Relaxed structures: P-3m1 SrMg2Sb2(0001) on Pn-3m SiC2N4(111)

4 cells of SrMg2Sb2(0001) on 1 of SiC2N4(111), with [1-210] along [10-1]; the film is strained by −0.4% and −0.4% in the plane and +0.3% along its normal. The learned potential PET-MAD placed the film on the substrate, for up to three pairs of terminations. DFT then relaxed up to 6 Å on each side of the interface, with the rest of the substrate held and the rest of the film rigid, and the same atoms of each slab alone.

The strained slab of P-3m1 SrMg2Sb2(0001) alone (24 Mg, 24 Sb and 12 Sr atoms), relaxed in r2SCAN+rVV10:
60
Lattice="9.3895 0 0 -4.6948 8.1316 0 0 0 34.56" pbc="T T F"
Mg 1.479 4.051 6.777
Mg 6.174 4.052 6.778
Mg -0.868 8.116 6.778
Mg 3.826 8.117 6.777
Sb 1.48 1.34 7.346
Sb 6.175 1.34 7.348
Sb -0.867 5.405 7.349
Sb 3.828 5.405 7.347
Sr -0.865 2.692 9.456
Sr 3.83 2.691 9.456
Sr -3.212 6.758 9.457
Sr 1.483 6.757 9.457
Sb 1.483 4.046 11.454
Sb 6.177 4.046 11.454
Sb -0.865 8.112 11.454
Sb 3.83 8.112 11.454
Mg 1.482 1.336 12.355
Mg 6.177 1.336 12.355
Mg -0.865 5.402 12.355
Mg 3.83 5.402 12.355
Mg 1.482 4.046 14.357
Mg 6.177 4.046 14.357
Mg -0.865 8.112 14.357
Mg 3.83 8.112 14.357
Sb 1.482 1.336 15.258
Sb 6.177 1.336 15.258
Sb -0.865 5.402 15.258
Sb 3.83 5.402 15.258
Sr -0.865 2.691 17.28
Sr 3.83 2.691 17.28
Sr -3.212 6.757 17.28
Sr 1.482 6.757 17.28
Sb 1.483 4.046 19.302
Sb 6.177 4.046 19.302
Sb -0.865 8.112 19.302
Sb 3.83 8.112 19.302
Mg 1.482 1.336 20.203
Mg 6.177 1.336 20.203
Mg -0.865 5.402 20.203
Mg 3.83 5.402 20.203
Mg 1.482 4.046 22.205
Mg 6.177 4.046 22.205
Mg -0.865 8.112 22.205
Mg 3.83 8.112 22.205
Sb 1.482 1.336 23.106
Sb 6.177 1.336 23.106
Sb -0.865 5.402 23.106
Sb 3.83 5.402 23.106
Sr -0.866 2.694 25.104
Sr 3.829 2.694 25.104
Sr -3.213 6.76 25.104
Sr 1.482 6.76 25.104
Sb 1.48 4.046 27.216
Sb 6.175 4.046 27.216
Sb -0.868 8.111 27.216
Sb 3.827 8.111 27.216
Mg 1.477 1.334 27.783
Mg 6.172 1.334 27.783
Mg -0.87 5.4 27.783
Mg 3.825 5.4 27.783
